Relaxed structures from a DFT study of Mn on Mo's site in free-standing monolayer 2H-MoTe2

They can include metastable forms and reference structures, such as a clean host or a free molecule. Learned potentials proposed many of the starting structures, and made any amorphous part.

A slab (MnMo35Te72, charge -1), relaxed in HSE06:
108
Lattice="21.0747 0 0 -10.5374 18.2512 0 0 0 20" pbc="T T F"
Te 1.74 5.161 8.129
Te -5.188 17.176 8.143
Te 7.013 2.011 8.214
Te 10.532 2.024 8.207
Te 14.043 2.018 8.222
Te 17.55 2.032 8.229
Te -1.756 5.141 8.168
Te 5.246 5.067 8.219
Te 8.767 5.059 8.224
Te 12.291 5.064 8.215
Te 15.812 5.082 8.224
Te -3.516 8.132 8.205
Te -0.005 8.142 8.224
Te 3.515 8.126 8.217
Te 7.022 8.106 8.205
Te 10.533 8.108 8.219
Te 14.046 8.109 8.209
Te -5.256 11.141 8.215
Te 5.263 11.147 8.215
Te -1.744 11.159 8.204
Te 1.756 11.16 8.202
Te 8.774 11.151 8.217
Te 12.3 11.151 8.214
Te -6.953 14.152 8.172
Te -3.479 14.172 8.213
Te 0.008 14.189 8.205
Te 3.5 14.188 8.221
Te 6.974 14.166 8.163
Te -1.74 17.23 8.219
Te 1.748 17.232 8.208
Te 5.224 17.207 8.174
Te -0.014 2.034 8.334
Te 3.472 1.998 8.281
Te 10.543 14.206 8.255
Te -8.709 17.181 8.253
Te 8.741 17.215 8.267
Mo 10.547 0.003 10
Mo 5.286 3.047 10
Mo 8.775 3.017 10
Mo 12.279 3.034 10
Mo 15.787 3.051 10
Mo -1.83 3.206 10
Mo 1.764 3.286 10
Mo -3.493 6.126 10
Mo 0.004 6.107 10
Mo 3.477 6.098 10
Mo 7.005 6.091 10
Mo 10.533 6.077 10
Mo 14.044 6.092 10
Mo 5.28 9.124 10
Mo 8.766 9.12 10
Mo 12.299 9.125 10
Mo 15.802 9.12 10
Mo -1.771 9.153 10
Mo 1.762 9.154 10
Mo 10.538 12.142 10
Mo -7.003 12.161 10
Mo -3.492 12.152 10
Mo 0.008 12.168 10
Mo 3.501 12.156 10
Mo 7.009 12.177 10
Mo -8.645 15.116 10
Mo 8.657 15.121 10
Mo -5.229 15.182 10
Mo -1.734 15.196 10
Mo 1.743 15.21 10
Mo 5.267 15.195 10
Mo -6.835 18.121 10
Mn 10.566 18.112 10.001
Mo -3.512 18.221 10
Mo 3.501 18.219 10
Mo 6.883 18.226 10
Te -0.014 2.035 11.666
Te 3.472 1.998 11.719
Te 10.543 14.206 11.745
Te -8.709 17.181 11.748
Te 8.741 17.215 11.734
Te 7.014 2.011 11.786
Te 10.532 2.024 11.793
Te 14.043 2.018 11.778
Te 17.55 2.032 11.771
Te -1.756 5.141 11.832
Te 5.246 5.068 11.781
Te 8.767 5.059 11.776
Te 12.291 5.064 11.784
Te 15.812 5.082 11.775
Te -3.516 8.132 11.794
Te -0.005 8.142 11.776
Te 3.515 8.126 11.782
Te 7.022 8.106 11.795
Te 10.533 8.108 11.78
Te 14.046 8.109 11.79
Te -5.256 11.141 11.785
Te 5.263 11.147 11.785
Te -1.744 11.159 11.796
Te 1.756 11.16 11.798
Te 8.774 11.151 11.783
Te 12.3 11.151 11.785
Te -6.953 14.152 11.828
Te -3.479 14.172 11.787
Te 0.008 14.188 11.794
Te 3.5 14.188 11.779
Te 6.974 14.166 11.837
Te -1.739 17.23 11.781
Te 1.748 17.232 11.792
Te 5.224 17.207 11.826
Te 1.74 5.161 11.871
Te -5.188 17.176 11.857

A slab (MnMo35Te72, charge -2, net moment 3 μB), relaxed in r2SCAN+rVV10:
108
Lattice="21.2375 0 0 -10.6187 18.3922 0 0 0 20" pbc="T T F"
Te 3.544 2.044 8.212
Te 7.08 2.033 8.218
Te 10.622 2.041 8.206
Te 14.164 2.032 8.217
Te 17.705 2.046 8.214
Te -1.76 5.148 8.172
Te 5.302 5.117 8.217
Te 8.849 5.109 8.212
Te 12.397 5.108 8.212
Te 15.946 5.114 8.218
Te 1.774 5.154 8.17
Te -3.531 8.188 8.203
Te 0.005 8.186 8.219
Te 3.543 8.192 8.203
Te 7.08 8.179 8.206
Te 10.624 8.181 8.212
Te 14.167 8.178 8.206
Te -5.291 11.235 8.203
Te -1.759 11.244 8.2
Te 1.768 11.246 8.199
Te 5.302 11.239 8.202
Te 12.404 11.25 8.217
Te 8.844 11.251 8.218
Te -7.038 14.287 8.17
Te -3.527 14.301 8.219
Te 0.003 14.3 8.199
Te 3.534 14.303 8.218
Te 7.048 14.293 8.172
Te 10.621 14.309 8.213
Te -5.275 17.35 8.172
Te -1.757 17.364 8.202
Te 1.761 17.364 8.203
Te 5.277 17.35 8.169
Te 0.011 2.052 8.302
Te -8.842 17.364 8.302
Te 8.846 17.375 8.303
Mn 0.005 0.003 9.999
Mo 17.561 -0.001 10
Mo 5.312 3.068 10
Mo 8.857 3.061 10
Mo 12.388 3.06 10
Mo 15.933 3.065 10
Mo -1.824 3.181 10
Mo 1.844 3.189 10
Mo 0.006 6.132 10
Mo 7.08 6.141 10
Mo 10.623 6.133 10
Mo 14.167 6.139 10
Mo -3.507 6.159 10
Mo 3.519 6.164 10
Mo -5.299 9.199 10
Mo -1.771 9.215 10
Mo 1.781 9.217 10
Mo 5.31 9.203 10
Mo 8.846 9.198 10
Mo 12.401 9.198 10
Mo -3.523 12.248 10
Mo -7.035 12.27 10
Mo 0.004 12.264 10
Mo 3.531 12.25 10
Mo 7.046 12.274 10
Mo 10.624 12.265 10
Mo -8.773 15.208 10
Mo 8.784 15.221 10
Mo -5.306 15.328 10
Mo -1.748 15.325 10
Mo 1.754 15.325 10
Mo 5.313 15.33 10
Mo -6.947 18.39 10
Mo -3.526 18.356 10
Mo 0.002 18.388 10
Mo 3.53 18.357 10
Te 0.011 2.051 11.698
Te -8.842 17.365 11.697
Te 8.845 17.375 11.697
Te 3.544 2.044 11.787
Te 7.08 2.033 11.782
Te 10.622 2.041 11.794
Te 14.164 2.032 11.783
Te 17.705 2.046 11.787
Te -1.76 5.148 11.828
Te 5.302 5.116 11.783
Te 8.849 5.109 11.789
Te 12.397 5.108 11.789
Te 15.946 5.114 11.782
Te 1.774 5.153 11.83
Te -3.531 8.188 11.798
Te 0.005 8.186 11.782
Te 3.543 8.192 11.797
Te 7.08 8.18 11.794
Te 10.623 8.181 11.789
Te 14.167 8.178 11.794
Te -5.291 11.235 11.798
Te -1.759 11.245 11.801
Te 1.768 11.246 11.801
Te 5.302 11.239 11.797
Te 8.844 11.251 11.782
Te 12.403 11.25 11.783
Te -7.038 14.287 11.83
Te -3.527 14.302 11.781
Te 0.003 14.3 11.801
Te 3.535 14.303 11.781
Te 7.048 14.293 11.827
Te 10.621 14.309 11.787
Te -5.275 17.35 11.827
Te 5.277 17.35 11.831
Te -1.757 17.364 11.798
Te 1.761 17.364 11.797

A slab (MnMo35Te72, charge -2, net moment 1 μB), relaxed in r2SCAN+rVV10:
108
Lattice="21.2375 0 0 -10.6187 18.3922 0 0 0 20" pbc="T T F"
Te -6.991 14.279 8.131
Te 6.993 14.279 8.13
Te 3.556 2.048 8.205
Te 7.086 2.035 8.217
Te 10.62 2.047 8.21
Te 14.152 2.036 8.218
Te 17.68 2.049 8.204
Te -1.769 5.13 8.174
Te 1.768 5.131 8.173
Te 5.304 5.12 8.222
Te 8.849 5.118 8.21
Te 12.389 5.118 8.21
Te 15.933 5.121 8.222
Te -3.536 8.18 8.201
Te 0 8.168 8.225
Te 3.537 8.18 8.201
Te 7.08 8.187 8.205
Te 10.619 8.201 8.221
Te 14.158 8.188 8.205
Te -5.294 11.234 8.215
Te -1.76 11.232 8.2
Te 1.762 11.232 8.2
Te 5.296 11.234 8.216
Te 8.843 11.275 8.212
Te 12.396 11.275 8.211
Te -3.507 14.294 8.213
Te 0.002 14.289 8.202
Te 3.509 14.294 8.213
Te -5.255 17.342 8.178
Te 5.26 17.344 8.181
Te -1.75 17.362 8.202
Te 1.754 17.362 8.202
Te -0.001 2.011 8.315
Te 10.619 14.385 8.276
Te -8.81 17.381 8.295
Te 8.81 17.379 8.289
Mo 3.697 0.015 9.998
Mo 17.549 0.019 9.999
Mo 5.318 3.067 10
Mo 8.855 3.071 10.001
Mo 12.384 3.072 10.001
Mo 15.921 3.068 10
Mo 1.846 3.161 9.998
Mo 19.389 3.158 9.999
Mo 0 6.107 10.001
Mo 10.619 6.142 10.001
Mo -3.51 6.155 10.001
Mo 3.51 6.155 10.001
Mo 7.085 6.151 10.001
Mo 14.152 6.151 10.001
Mo -5.302 9.188 10.002
Mo -1.779 9.205 10.002
Mo 1.78 9.205 10.002
Mo 5.303 9.188 10.002
Mo 8.834 9.225 10.001
Mo 12.405 9.226 10.001
Mo -3.513 12.248 10.002
Mo 0.001 12.248 10.002
Mo 3.515 12.249 10.002
Mo -7.05 12.289 10.001
Mo 7.052 12.289 10.001
Mo 10.619 12.269 10
Mo -8.636 15.237 9.998
Mo 8.636 15.238 9.999
Mo -5.281 15.306 10
Mo -1.741 15.322 10.002
Mo 1.745 15.323 10.002
Mo 5.285 15.305 10.001
Mn 10.611 18.344 9.996
Mo -3.511 18.359 10.001
Mo 0.002 18.39 10.002
Mo 3.514 18.36 10.001
Te 0 2.01 11.68
Te 10.619 14.387 11.721
Te -8.81 17.381 11.7
Te 8.811 17.378 11.707
Te 3.555 2.047 11.792
Te 7.086 2.035 11.784
Te 10.619 2.047 11.793
Te 14.153 2.036 11.784
Te 17.681 2.048 11.795
Te -1.768 5.128 11.826
Te 1.768 5.129 11.827
Te 5.304 5.119 11.78
Te 8.849 5.118 11.792
Te 12.389 5.118 11.793
Te 15.934 5.12 11.78
Te -3.536 8.179 11.802
Te 0 8.167 11.778
Te 3.537 8.179 11.802
Te 7.08 8.187 11.798
Te 10.619 8.201 11.781
Te 14.158 8.187 11.798
Te -5.295 11.234 11.787
Te -1.76 11.232 11.805
Te 1.762 11.232 11.805
Te 5.297 11.234 11.787
Te 8.844 11.275 11.79
Te 12.396 11.276 11.79
Te -3.508 14.294 11.789
Te 0.002 14.289 11.802
Te 3.511 14.294 11.79
Te -5.257 17.343 11.821
Te 5.262 17.344 11.819
Te -1.751 17.362 11.801
Te 1.755 17.363 11.801
Te -6.993 14.28 11.869
Te 6.995 14.28 11.87

A slab (MnMo35Te72, charge -2, net moment 5 μB), relaxed in r2SCAN+rVV10:
108
Lattice="21.2375 0 0 -10.6187 18.3922 0 0 0 20" pbc="T T F"
Te -1.759 5.191 8.125
Te 5.237 17.324 8.142
Te 7.092 2.043 8.21
Te 10.63 2.045 8.207
Te 14.177 2.028 8.212
Te 3.55 2.051 8.208
Te 5.308 5.122 8.214
Te 8.857 5.115 8.21
Te 12.408 5.107 8.22
Te 15.954 5.101 8.215
Te 1.772 5.16 8.177
Te -3.54 8.188 8.214
Te 0.005 8.198 8.214
Te 3.541 8.193 8.2
Te 7.083 8.185 8.21
Te 10.625 8.185 8.214
Te 14.165 8.177 8.206
Te -5.3 11.239 8.206
Te -1.768 11.246 8.199
Te 1.759 11.246 8.201
Te 5.291 11.235 8.201
Te 8.842 11.258 8.22
Te 12.394 11.254 8.217
Te -7.042 14.29 8.182
Te -3.527 14.3 8.211
Te -0.005 14.299 8.201
Te 3.518 14.29 8.217
Te 7.03 14.284 8.19
Te 10.61 14.334 8.234
Te -8.774 17.345 8.18
Te -5.27 17.358 8.184
Te -1.76 17.366 8.202
Te 1.755 17.362 8.211
Te 17.759 1.997 8.288
Te 0.013 2.067 8.268
Te 8.814 17.356 8.285
Mn 0.278 0.034 9.98
Mo 10.612 0.001 10.001
Mo 5.325 3.07 9.995
Mo 8.864 3.068 10
Mo 12.401 3.051 10.003
Mo 15.925 3.067 10.005
Mo 1.833 3.179 9.991
Mo -1.745 3.291 9.996
Mo -3.502 6.14 10.001
Mo -0.012 6.148 9.998
Mo 7.086 6.142 10
Mo 10.628 6.136 10.002
Mo 14.184 6.14 10.003
Mo 3.525 6.167 9.998
Mo -5.312 9.203 10.002
Mo -1.769 9.22 10.001
Mo 1.779 9.216 10
Mo 5.304 9.2 10.001
Mo 8.85 9.204 10.003
Mo 12.403 9.2 10.003
Mo 3.521 12.244 10.003
Mo -7.051 12.268 10.002
Mo -3.528 12.255 10.001
Mo -0.008 12.263 10.002
Mo 7.032 12.252 10.004
Mo 10.624 12.268 10.005
Mo 8.756 15.237 10.014
Mo -8.767 15.271 10
Mo -5.293 15.323 9.998
Mo -1.758 15.325 10
Mo 1.745 15.315 10.003
Mo 5.273 15.327 10.009
Mo 6.891 18.256 10.014
Mo -6.984 18.384 9.991
Mo -3.518 18.378 9.998
Mo 3.528 18.362 10.004
Te 17.765 2.004 11.723
Te 0.013 2.051 11.712
Te 3.547 2.049 11.776
Te 7.088 2.044 11.786
Te 10.627 2.045 11.796
Te 14.176 2.029 11.795
Te 5.306 5.118 11.78
Te 8.855 5.114 11.79
Te 12.407 5.107 11.785
Te 15.956 5.104 11.792
Te 1.771 5.152 11.814
Te -3.538 8.187 11.789
Te 0.005 8.195 11.785
Te 3.54 8.189 11.8
Te 7.082 8.182 11.793
Te 10.625 8.184 11.792
Te 14.165 8.177 11.8
Te -5.299 11.24 11.799
Te -1.769 11.245 11.804
Te 1.757 11.243 11.802
Te 5.29 11.232 11.805
Te 8.842 11.256 11.788
Te 12.396 11.253 11.79
Te -7.041 14.294 11.818
Te -3.528 14.302 11.789
Te -0.008 14.299 11.803
Te 3.514 14.288 11.793
Te 7.026 14.279 11.828
Te 10.619 14.334 11.778
Te 8.772 17.331 11.79
Te -8.791 17.354 11.796
Te -5.277 17.362 11.808
Te -1.763 17.367 11.798
Te 1.752 17.362 11.795
Te -1.754 5.187 11.872
Te 5.229 17.324 11.875

A slab (MnMo35Te72, charge -2, net moment 5 μB), relaxed in r2SCAN+rVV10:
108
Lattice="21.2375 0 0 -10.6187 18.3922 0 0 0 20" pbc="T T F"
Te -6.99 14.267 8.114
Te 6.99 14.266 8.114
Te 3.537 2.04 8.219
Te 7.077 2.03 8.218
Te 10.619 2.043 8.206
Te 14.16 2.03 8.22
Te 17.698 2.042 8.213
Te -1.768 5.147 8.173
Te 5.3 5.115 8.217
Te 8.846 5.109 8.21
Te 12.392 5.109 8.209
Te 15.938 5.115 8.218
Te 1.77 5.155 8.165
Te -3.536 8.184 8.199
Te 0 8.183 8.22
Te 3.537 8.186 8.2
Te 7.077 8.178 8.202
Te 10.619 8.189 8.219
Te 14.161 8.178 8.202
Te -5.295 11.231 8.212
Te -1.761 11.238 8.196
Te 1.763 11.239 8.196
Te 5.296 11.231 8.213
Te 8.84 11.26 8.21
Te 12.398 11.26 8.209
Te -3.512 14.297 8.215
Te 0.001 14.292 8.197
Te 3.514 14.297 8.217
Te -5.262 17.337 8.169
Te 5.267 17.34 8.176
Te -1.753 17.361 8.2
Te 1.755 17.362 8.2
Te 0.004 2.06 8.289
Te 10.618 14.361 8.279
Te -8.83 17.361 8.315
Te 8.832 17.359 8.316
Mn 0.002 0.035 10.001
Mo 5.311 3.067 9.999
Mo 8.853 3.061 9.999
Mo 12.384 3.063 10
Mo 15.929 3.067 10
Mo -1.834 3.18 10
Mo 1.831 3.198 9.999
Mo 0.003 6.128 9.999
Mo 7.08 6.143 9.999
Mo 10.619 6.131 9.999
Mo 14.157 6.142 9.999
Mo -3.514 6.16 9.999
Mo 3.513 6.161 9.999
Mo -5.303 9.187 9.999
Mo -1.778 9.213 9.999
Mo 1.779 9.214 10
Mo 5.306 9.188 10
Mo 8.831 9.212 9.999
Mo 12.407 9.212 9.999
Mo -3.516 12.248 9.999
Mo 3.517 12.248 10
Mo 10.619 12.247 9.999
Mo -7.05 12.286 9.999
Mo 0.001 12.254 9.999
Mo 7.051 12.286 10
Mo -8.625 15.187 9.999
Mo 8.623 15.186 10
Mo -5.297 15.308 9.998
Mo -1.74 15.323 9.999
Mo 1.742 15.324 10
Mo 5.3 15.307 10
Mo -3.52 18.349 9.999
Mo -6.927 18.376 9.998
Mo 0.002 18.389 9.999
Mo 3.52 18.35 10
Mo 6.935 18.389 10
Te 0.004 2.061 11.71
Te 10.619 14.362 11.72
Te -8.829 17.361 11.683
Te 8.832 17.36 11.684
Te 3.537 2.04 11.778
Te 7.077 2.029 11.78
Te 10.619 2.043 11.793
Te 14.16 2.03 11.78
Te 17.698 2.042 11.787
Te -1.767 5.147 11.826
Te 5.3 5.115 11.781
Te 8.846 5.109 11.789
Te 12.391 5.109 11.79
Te 15.938 5.116 11.781
Te 1.77 5.154 11.833
Te -3.536 8.185 11.799
Te 0 8.182 11.779
Te 3.537 8.186 11.799
Te 7.078 8.178 11.797
Te 10.619 8.189 11.779
Te 14.161 8.178 11.796
Te -5.295 11.231 11.785
Te -1.761 11.238 11.802
Te 1.762 11.238 11.803
Te 5.296 11.231 11.787
Te 8.84 11.26 11.789
Te 12.398 11.261 11.789
Te -3.513 14.297 11.782
Te 0 14.292 11.802
Te 3.514 14.297 11.783
Te -5.262 17.337 11.827
Te 5.267 17.34 11.825
Te -1.753 17.361 11.797
Te 1.755 17.362 11.8
Te -6.99 14.267 11.883
Te 6.991 14.266 11.886

A slab (MnMo35Te72, charge -2, net moment 3 μB), relaxed in HSE06:
108
Lattice="21.0747 0 0 -10.5374 18.2512 0 0 0 20" pbc="T T F"
Te 3.509 2.022 8.237
Te 7.024 2.015 8.223
Te 10.537 2.026 8.212
Te 14.05 2.014 8.224
Te 17.57 2.026 8.239
Te -1.749 5.133 8.167
Te 1.758 5.145 8.162
Te 5.257 5.077 8.224
Te 8.777 5.067 8.22
Te 12.298 5.067 8.22
Te 15.819 5.075 8.223
Te -3.51 8.126 8.209
Te 0.001 8.135 8.223
Te 3.515 8.135 8.21
Te 7.024 8.114 8.212
Te 10.538 8.116 8.22
Te 14.052 8.112 8.212
Te -5.25 11.14 8.21
Te 5.254 11.148 8.211
Te -1.748 11.157 8.204
Te 1.749 11.159 8.204
Te 8.77 11.161 8.224
Te 12.305 11.16 8.224
Te -6.961 14.156 8.162
Te -3.492 14.183 8.223
Te -0.001 14.186 8.204
Te 3.491 14.183 8.224
Te 6.967 14.168 8.169
Te 10.534 14.2 8.239
Te -5.217 17.201 8.168
Te -1.744 17.228 8.209
Te 1.735 17.227 8.21
Te 5.202 17.2 8.162
Te 0.013 2.072 8.298
Te -8.749 17.203 8.297
Te 8.735 17.225 8.298
Mo 5.279 3.046 9.999
Mo 8.787 3.033 10
Mo 12.288 3.033 10
Mo 15.797 3.048 10
Mo -1.796 3.202 9.999
Mo 1.818 3.218 9.999
Mo -3.486 6.114 9.999
Mo 0.002 6.103 9.999
Mo 3.492 6.124 10
Mo 7.021 6.093 10
Mo 10.538 6.083 10.001
Mo 14.055 6.092 10
Mo -5.264 9.123 10
Mo -1.761 9.148 9.999
Mo 5.269 9.13 10.001
Mo 8.772 9.125 10.001
Mo 12.303 9.124 10
Mo 1.764 9.15 10
Mo -3.494 12.149 9.999
Mo -6.979 12.166 10
Mo 0 12.167 10
Mo 3.495 12.151 10.001
Mo 6.985 12.173 10.001
Mo 10.537 12.155 10.001
Mo -8.658 15.067 9.999
Mo 8.664 15.094 10
Mo -5.252 15.198 9.999
Mo -1.734 15.203 9.999
Mo 1.731 15.202 10
Mo 5.25 15.201 10.001
Mn -10.538 18.249 10
Mo -6.868 18.208 9.999
Mo -3.498 18.214 9.999
Mo -0.004 18.249 10
Mo 3.488 18.211 10
Mo 6.839 18.212 10
Te 0.013 2.073 11.701
Te -8.748 17.203 11.703
Te 8.734 17.224 11.703
Te 3.508 2.021 11.761
Te 7.023 2.014 11.776
Te 10.537 2.025 11.788
Te 14.051 2.013 11.776
Te 17.571 2.026 11.76
Te -1.749 5.133 11.832
Te 1.758 5.144 11.836
Te 5.257 5.076 11.776
Te 8.777 5.067 11.781
Te 12.299 5.067 11.781
Te 15.82 5.075 11.776
Te -3.509 8.126 11.789
Te 0.001 8.134 11.776
Te 3.515 8.134 11.791
Te 7.024 8.113 11.789
Te 10.538 8.116 11.781
Te 14.053 8.112 11.788
Te -5.249 11.14 11.79
Te 5.254 11.148 11.791
Te -1.748 11.157 11.795
Te 1.748 11.158 11.796
Te 8.77 11.161 11.778
Te 12.306 11.16 11.777
Te -6.96 14.157 11.837
Te -3.493 14.183 11.776
Te -0.002 14.186 11.795
Te 3.491 14.184 11.777
Te 6.966 14.168 11.832
Te 10.534 14.202 11.761
Te -5.218 17.201 11.831
Te -1.745 17.228 11.79
Te 1.735 17.227 11.79
Te 5.202 17.199 11.838

A slab (MnMo35Te72, charge -2, net moment 1 μB), relaxed in HSE06:
108
Lattice="21.0747 0 0 -10.5374 18.2512 0 0 0 20" pbc="T T F"
Te -6.923 14.158 8.134
Te 6.923 14.158 8.134
Te 3.524 2.031 8.236
Te 7.035 2.015 8.224
Te 10.537 2.029 8.216
Te 14.04 2.015 8.224
Te 17.551 2.031 8.236
Te -1.753 5.123 8.166
Te 1.753 5.123 8.166
Te 5.263 5.081 8.228
Te 8.78 5.075 8.22
Te 12.295 5.075 8.22
Te 15.812 5.081 8.228
Te -3.512 8.122 8.21
Te 0 8.121 8.229
Te 3.512 8.122 8.21
Te 7.026 8.121 8.209
Te 10.538 8.134 8.229
Te 14.049 8.121 8.209
Te -5.251 11.142 8.221
Te -1.746 11.146 8.205
Te 1.746 11.146 8.205
Te 5.251 11.142 8.221
Te 8.773 11.183 8.218
Te 12.303 11.183 8.219
Te -3.472 14.175 8.22
Te 0 14.175 8.207
Te 3.472 14.175 8.219
Te -5.185 17.192 8.17
Te -1.73 17.224 8.209
Te 1.73 17.224 8.208
Te 5.185 17.192 8.169
Te 0 2.044 8.297
Te 10.538 14.271 8.289
Te -8.702 17.228 8.294
Te 8.702 17.228 8.293
Mo 5.291 3.05 10.001
Mo 8.789 3.041 10.002
Mo 12.286 3.041 10.002
Mo 15.784 3.049 10.001
Mo -1.811 3.193 10
Mo 1.811 3.193 10
Mo -3.485 6.113 10.001
Mo 0 6.084 10.001
Mo 3.485 6.113 10.001
Mo 7.028 6.105 10.002
Mo 10.537 6.092 10.002
Mo 14.046 6.105 10.002
Mo -1.765 9.14 10.002
Mo 1.765 9.14 10.002
Mo 5.267 9.116 10.002
Mo 8.763 9.149 10.001
Mo 12.312 9.149 10.001
Mo 15.808 9.116 10.002
Mo -3.483 12.148 10.002
Mo 3.483 12.149 10.002
Mo -6.989 12.185 10.001
Mo 0 12.153 10.003
Mo 6.99 12.185 10
Mo 10.537 12.164 9.999
Mo -8.551 15.096 9.999
Mo 8.552 15.097 9.999
Mo -5.225 15.181 10.001
Mo -1.725 15.199 10.003
Mo 1.725 15.199 10.002
Mo 5.225 15.181 10
Mo -6.821 18.223 10
Mo -3.473 18.212 10.002
Mo 0 18.248 10.003
Mo 3.473 18.212 10.001
Mo 6.821 18.223 9.999
Mn 10.536 18.223 9.998
Te 0 2.042 11.701
Te 10.537 14.272 11.708
Te -8.703 17.228 11.703
Te 8.703 17.228 11.704
Te 3.523 2.03 11.764
Te 7.034 2.015 11.779
Te 10.537 2.029 11.789
Te 14.041 2.015 11.779
Te 17.552 2.03 11.764
Te -1.753 5.121 11.835
Te 1.753 5.121 11.835
Te 5.263 5.08 11.775
Te 8.78 5.076 11.784
Te 12.295 5.075 11.783
Te 15.812 5.08 11.774
Te -3.512 8.122 11.794
Te 0 8.12 11.775
Te 3.512 8.122 11.794
Te 7.027 8.122 11.794
Te 10.537 8.135 11.773
Te 14.048 8.122 11.794
Te -5.252 11.142 11.782
Te -1.747 11.146 11.8
Te 1.747 11.146 11.8
Te 5.252 11.143 11.782
Te 8.773 11.184 11.782
Te 12.302 11.184 11.782
Te -3.473 14.176 11.785
Te 0 14.176 11.798
Te 3.473 14.176 11.784
Te -5.187 17.192 11.832
Te -1.731 17.224 11.796
Te 1.731 17.224 11.796
Te 5.187 17.192 11.831
Te -6.925 14.158 11.866
Te 6.925 14.158 11.865

A slab (MnMo35Te72, charge -2, net moment 5 μB), relaxed in HSE06:
108
Lattice="21.0747 0 0 -10.5374 18.2512 0 0 0 20" pbc="T T F"
Te -6.921 14.143 8.121
Te 6.921 14.143 8.121
Te 3.507 2.024 8.241
Te 7.025 2.013 8.225
Te 10.537 2.027 8.213
Te 14.049 2.013 8.225
Te 17.567 2.025 8.24
Te -1.752 5.142 8.157
Te 1.753 5.143 8.157
Te 5.256 5.078 8.228
Te 8.777 5.068 8.219
Te 12.298 5.069 8.219
Te 15.818 5.078 8.227
Te -3.511 8.129 8.207
Te 0 8.133 8.228
Te 3.511 8.129 8.207
Te 7.023 8.113 8.207
Te 10.537 8.123 8.229
Te 14.052 8.113 8.208
Te -5.249 11.138 8.219
Te 5.25 11.138 8.219
Te -1.746 11.154 8.202
Te 1.747 11.154 8.202
Te 8.769 11.168 8.218
Te 12.306 11.168 8.218
Te -3.477 14.18 8.221
Te 0 14.181 8.205
Te 3.477 14.18 8.221
Te -5.2 17.192 8.171
Te -1.735 17.227 8.208
Te 1.735 17.227 8.207
Te 5.2 17.192 8.171
Te 0 2.077 8.297
Te 10.537 14.243 8.291
Te -8.725 17.201 8.308
Te 8.725 17.202 8.308
Mn 0 0.007 9.999
Mo 5.28 3.047 10
Mo 8.786 3.036 10.001
Mo 12.289 3.036 10
Mo 15.795 3.047 10
Mo -1.815 3.229 10
Mo 1.814 3.23 10
Mo -3.482 6.123 10
Mo 0 6.097 10
Mo 3.482 6.123 10
Mo 7.025 6.098 10
Mo 10.537 6.082 10.001
Mo 14.05 6.098 10
Mo -1.767 9.149 10.001
Mo 1.767 9.15 10.001
Mo 5.267 9.114 10.001
Mo 8.76 9.137 10
Mo 12.315 9.137 10
Mo 15.808 9.114 10.001
Mo 3.485 12.15 10.001
Mo 10.537 12.139 10
Mo -6.986 12.18 10
Mo -3.485 12.15 10.001
Mo 0 12.16 10.001
Mo 6.987 12.18 10
Mo -8.543 15.048 10
Mo 8.542 15.048 10
Mo -5.239 15.18 10
Mo -1.725 15.203 10.001
Mo 1.726 15.204 10.001
Mo 5.24 15.181 10
Mo -6.845 18.208 10
Mo -3.483 18.209 10
Mo 0 18.249 10.001
Mo 3.483 18.208 10
Mo 6.845 18.209 10
Te 0 2.078 11.703
Te 10.537 14.244 11.708
Te -8.725 17.201 11.691
Te 8.725 17.202 11.691
Te 3.507 2.024 11.759
Te 7.025 2.013 11.776
Te 10.537 2.027 11.788
Te 14.05 2.013 11.776
Te 17.568 2.025 11.759
Te -1.752 5.142 11.843
Te 1.752 5.142 11.843
Te 5.256 5.078 11.773
Te 8.777 5.068 11.782
Te 12.298 5.069 11.782
Te 15.819 5.078 11.773
Te -3.511 8.128 11.794
Te 0 8.133 11.773
Te 3.511 8.128 11.794
Te 7.023 8.113 11.794
Te 10.537 8.124 11.772
Te 14.052 8.113 11.793
Te -5.25 11.138 11.782
Te 5.25 11.138 11.782
Te -1.746 11.154 11.799
Te 1.747 11.154 11.8
Te 8.769 11.168 11.782
Te 12.306 11.168 11.782
Te -3.477 14.18 11.78
Te 0 14.181 11.797
Te 3.478 14.18 11.78
Te -5.2 17.192 11.829
Te -1.735 17.227 11.793
Te 1.735 17.227 11.794
Te 5.201 17.192 11.829
Te -6.921 14.143 11.879
Te 6.921 14.144 11.879
